Relaxed crystal structures

InSnS2 (P4/mmm), relaxed in r2SCAN:
{"group": "P4/mmm", "cell": {"a": 4.049, "c": 5.737}, "sites": [["In", "1a", 0, 0, 0], ["Sn", "1d", 0.5, 0.5, 0.5], ["S", "1c", 0.5, 0.5, 0], ["S", "1b", 0, 0, 0.5]]}

InGeTe2 (P4/mmm), relaxed in r2SCAN:
{"group": "P4/mmm", "cell": {"a": 4.329, "c": 6.081}, "sites": [["In", "1a", 0, 0, 0], ["Ge", "1d", 0.5, 0.5, 0.5], ["Te", "1c", 0.5, 0.5, 0], ["Te", "1b", 0, 0, 0.5]]}

InGeTe2 (P4/mmm), relaxed in PBEsol:
{"group": "P4/mmm", "cell": {"a": 4.27, "c": 6.03}, "sites": [["In", "1a", 0, 0, 0], ["Ge", "1d", 0.5, 0.5, 0.5], ["Te", "1c", 0.5, 0.5, 0], ["Te", "1b", 0, 0, 0.5]]}

InZrNCl (P-3m1), relaxed in r2SCAN:
{"group": "P-3m1", "cell": {"a": 3.56, "c": 16.559}, "sites": [["In", "2d", "1/3", "2/3", 0.5818], ["Zr", "2d", "1/3", "2/3", 0.0801], ["N", "2d", "1/3", "2/3", 0.9476], ["Cl", "2c", 0, 0, 0.1914]]}

Pb3In3Mo2S4 (P3m1), relaxed in r2SCAN:
{"group": "P3m1", "cell": {"a": 3.293, "c": 30.317}, "sites": [["In", "1a", 0, 0, 0], ["Pb", "1b", "1/3", "2/3", 0.0994], ["In", "1c", "2/3", "1/3", 0.1926], ["Pb", "1a", 0, 0, 0.2903], ["In", "1b", "1/3", "2/3", 0.3839], ["Pb", "1c", "2/3", "1/3", 0.4758], ["S", "1c", "2/3", "1/3", 0.5884], ["Mo", "1a", 0, 0, 0.6383], ["S", "1c", "2/3", "1/3", 0.6883], ["S", "1a", 0, 0, 0.799], ["Mo", "1c", "2/3", "1/3", 0.8489], ["S", "1a", 0, 0, 0.8987]]}

In3Sn3Mo2S4 (P3m1), relaxed in r2SCAN:
{"group": "P3m1", "cell": {"a": 3.238, "c": 30.497}, "sites": [["In", "1a", 0, 0, 0], ["Sn", "1b", "1/3", "2/3", 0.094], ["In", "1c", "2/3", "1/3", 0.1868], ["Sn", "1a", 0, 0, 0.2835], ["In", "1b", "1/3", "2/3", 0.3752], ["Sn", "1c", "2/3", "1/3", 0.4646], ["S", "1c", "2/3", "1/3", 0.5812], ["Mo", "1a", 0, 0, 0.6315], ["S", "1c", "2/3", "1/3", 0.6818], ["S", "1a", 0, 0, 0.7921], ["Mo", "1c", "2/3", "1/3", 0.8424], ["S", "1a", 0, 0, 0.8927]]}

InAlOCl (Pmmn), relaxed in r2SCAN:
{"group": "Pmmn", "origin": 2, "cell": {"a": 3.591, "b": 3.113, "c": 15.028}, "sites": [["In", "2a", 0.25, 0.25, 0.5789], ["Al", "2b", 0.25, 0.75, 0.0553], ["O", "2a", 0.25, 0.25, 0.9741], ["Cl", "2a", 0.25, 0.25, 0.1671]]}

BaInBrF (Cmcm), relaxed in r2SCAN:
{"group": "Cmcm", "cell": {"a": 4.41, "b": 46.971, "c": 4.396}, "sites": [["In", "4c", 0, 0.028, 0.25], ["In", "4c", 0, 0.4724, 0.25], ["Br", "4c", 0, 0.1087, 0.25], ["Ba", "4c", 0, 0.3639, 0.25], ["F", "4c", 0, 0.6677, 0.25], ["F", "4c", 0, 0.8324, 0.25], ["Ba", "4c", 0, 0.1992, 0.25], ["Br", "4c", 0, 0.2742, 0.25]]}

Ba2In2BrF3 (Cmcm), relaxed in r2SCAN:
{"group": "Cmcm", "cell": {"a": 4.353, "b": 44.51, "c": 4.342}, "sites": [["In", "4c", 0, 0.0299, 0.25], ["In", "4c", 0, 0.4707, 0.25], ["Br", "4c", 0, 0.1159, 0.25], ["Ba", "4c", 0, 0.3541, 0.25], ["F", "4c", 0, 0.6803, 0.25], ["F", "4c", 0, 0.8198, 0.25], ["Ba", "4c", 0, 0.2149, 0.25], ["F", "4c", 0, 0.75, 0.25]]}

BeInCl2 (P-4m2), relaxed in r2SCAN:
{"group": "P-4m2", "cell": {"a": 3.255, "c": 18.429}, "sites": [["In", "2g", 0, 0.5, 0.5684], ["Be", "2e", 0, 0, 0.1527], ["Cl", "2g", 0, 0.5, 0.2189], ["Cl", "2g", 0, 0.5, 0.9134]]}

InWN2 (P-6m2), relaxed in PBEsol:
{"group": "P-6m2", "cell": {"a": 2.946, "c": 6.798}, "sites": [["In", "1a", 0, 0, 0], ["W", "1d", "1/3", "2/3", 0.5], ["N", "2g", 0, 0, 0.3256]]}

InWN2 (P63/mmc), relaxed in PBEsol:
{"group": "P6_3/mmc", "cell": {"a": 2.938, "c": 12.919}, "sites": [["In", "2a", 0, 0, 0], ["W", "2d", "1/3", "2/3", 0.75], ["N", "4f", "1/3", "2/3", 0.1553]]}

InWN2 (P-6m2), relaxed in PBEsol:
{"group": "P-6m2", "cell": {"a": 2.944, "c": 13.745}, "sites": [["In", "2g", 0, 0, 0.3855], ["W", "2h", "1/3", "2/3", 0.1417], ["N", "2g", 0, 0, 0.051], ["N", "2g", 0, 0, 0.2268]]}

InMoN2 (P3m1), relaxed in PBEsol:
{"group": "P3m1", "cell": {"a": 2.939, "c": 20.517}, "sites": [["In", "1a", 0, 0, 0], ["N", "1a", 0, 0, 0.1073], ["Mo", "1b", "1/3", "2/3", 0.1646], ["N", "1a", 0, 0, 0.2227], ["In", "1a", 0, 0, 0.3275], ["In", "1a", 0, 0, 0.4832], ["N", "1a", 0, 0, 0.5887], ["Mo", "1b", "1/3", "2/3", 0.6456], ["N", "1a", 0, 0, 0.7064], ["N", "1a", 0, 0, 0.7736], ["Mo", "1b", "1/3", "2/3", 0.8347], ["N", "1a", 0, 0, 0.8903]]}

InMoN2 (P3m1), relaxed in r2SCAN:
{"group": "P3m1", "cell": {"a": 2.957, "c": 34.663}, "sites": [["In", "1a", 0, 0, 0], ["N", "1a", 0, 0, 0.064], ["Mo", "1b", "1/3", "2/3", 0.0981], ["N", "1a", 0, 0, 0.1325], ["In", "1a", 0, 0, 0.1948], ["In", "1a", 0, 0, 0.2874], ["In", "1a", 0, 0, 0.3783], ["In", "1a", 0, 0, 0.4707], ["N", "1a", 0, 0, 0.5333], ["Mo", "1b", "1/3", "2/3", 0.5671], ["N", "1a", 0, 0, 0.6032], ["N", "1a", 0, 0, 0.6433], ["Mo", "1b", "1/3", "2/3", 0.6788], ["N", "1a", 0, 0, 0.7142], ["N", "1a", 0, 0, 0.7544], ["Mo", "1b", "1/3", "2/3", 0.7899], ["N", "1a", 0, 0, 0.8253], ["N", "1a", 0, 0, 0.8654], ["Mo", "1b", "1/3", "2/3", 0.9016], ["N", "1a", 0, 0, 0.9346]]}

InWN2 (P-6m2), relaxed in r2SCAN:
{"group": "P-6m2", "cell": {"a": 2.955, "c": 34.599}, "sites": [["In", "1a", 0, 0, 0], ["N", "2g", 0, 0, 0.0651], ["W", "2h", "1/3", "2/3", 0.0991], ["N", "2g", 0, 0, 0.1341], ["In", "2g", 0, 0, 0.1965], ["In", "2g", 0, 0, 0.2906], ["N", "2g", 0, 0, 0.3536], ["W", "2h", "1/3", "2/3", 0.3876], ["N", "2g", 0, 0, 0.4236], ["N", "2g", 0, 0, 0.4645], ["W", "1d", "1/3", "2/3", 0.5]]}
